Relaxed structures: SnTaNbO6

In SnTaNbO6, a fraction x of the O atoms was replaced by S. Every composition used one cell of 9 atoms with 6 of these sites, and the atoms and the lattice relaxed.

SnTaNbO6 (Cm), relaxed in r2SCAN:
{"group": "Cm", "cell": {"a": 9.935, "b": 3.839, "c": 7.643, "beta": 113.4}, "sites": [["Nb", "2a", 0.3189, 0.5, 0.3963], ["O", "2a", 0.0272, 0, 0.7302], ["O", "2a", 0.1926, 0.5, 0.1543], ["O", "2a", 0.2004, 0.5, 0.5906], ["O", "2a", 0.2995, 0, 0.46], ["O", "2a", 0.3448, 0, 0.8683], ["O", "2a", 0.4967, 0.5, 0.376], ["Sn", "2a", 0.4914, 0.5, 0.993], ["Ta", "2a", 0.1772, 0, 0.6419]]}

SnTaNbSO5 (Cm), unstable to distortion according to a learned potential, relaxed in PBEsol:
{"group": "Cm", "cell": {"a": 10.721, "b": 3.809, "c": 8.371, "beta": 120.49}, "sites": [["Nb", "2a", 0.179, 0, 0.5952], ["O", "2a", 0.0205, 0, 0.624], ["O", "2a", 0.1429, 0.5, 0.1525], ["O", "2a", 0.2123, 0.5, 0.5524], ["O", "2a", 0.2979, 0, 0.4368], ["O", "2a", 0.332, 0, 0.8328], ["S", "2a", 0.4578, 0.5, 0.2497], ["Sn", "2a", 0.4997, 0.5, 0.9668], ["Ta", "2a", 0.3091, 0.5, 0.3793]]}

SnTaNbS4O2 (Cm), relaxed in PBEsol:
{"group": "Cm", "cell": {"a": 11.422, "b": 3.855, "c": 8.498, "beta": 111.61}, "sites": [["Nb", "2a", 0.1789, 0, 0.5823], ["O", "2a", 0.2065, 0.5, 0.5338], ["O", "2a", 0.2858, 0, 0.4141], ["S", "2a", 0.0016, 0, 0.6575], ["S", "2a", 0.1772, 0.5, 0.0931], ["S", "2a", 0.3093, 0, 0.8593], ["S", "2a", 0.4873, 0.5, 0.2966], ["Sn", "2a", 0.4943, 0.5, 0.9793], ["Ta", "2a", 0.3104, 0.5, 0.3735]]}

SnTaNbS5O (Cm), relaxed in PBEsol:
{"group": "Cm", "cell": {"a": 13.175, "b": 3.836, "c": 9.072, "beta": 123.82}, "sites": [["Nb", "2a", 0.1543, 0, 0.6068], ["O", "2a", 0.3223, 0, 0.3633], ["S", "2a", 0.0057, 0, 0.6687], ["S", "2a", 0.1365, 0.5, 0.0862], ["S", "2a", 0.2431, 0.5, 0.5647], ["S", "2a", 0.2973, 0, 0.9052], ["S", "2a", 0.4833, 0.5, 0.284], ["Sn", "2a", 0.4687, 0.5, 0.9546], ["Ta", "2a", 0.3401, 0.5, 0.3561]]}

SnTaNbS6 (Cm), unstable to distortion according to a learned potential, relaxed in PBEsol:
{"group": "Cm", "cell": {"a": 11.875, "b": 4.579, "c": 8.649, "beta": 115.94}, "sites": [["Nb", "2a", 0.1787, 0, 0.6115], ["S", "2a", 0.0041, 0, 0.6606], ["S", "2a", 0.1567, 0.5, 0.0715], ["S", "2a", 0.1897, 0.5, 0.5248], ["S", "2a", 0.2998, 0, 0.426], ["S", "2a", 0.3315, 0, 0.8842], ["S", "2a", 0.4844, 0.5, 0.2897], ["Sn", "2a", 0.4939, 0.5, 0.9768], ["Ta", "2a", 0.3124, 0.5, 0.3444]]}
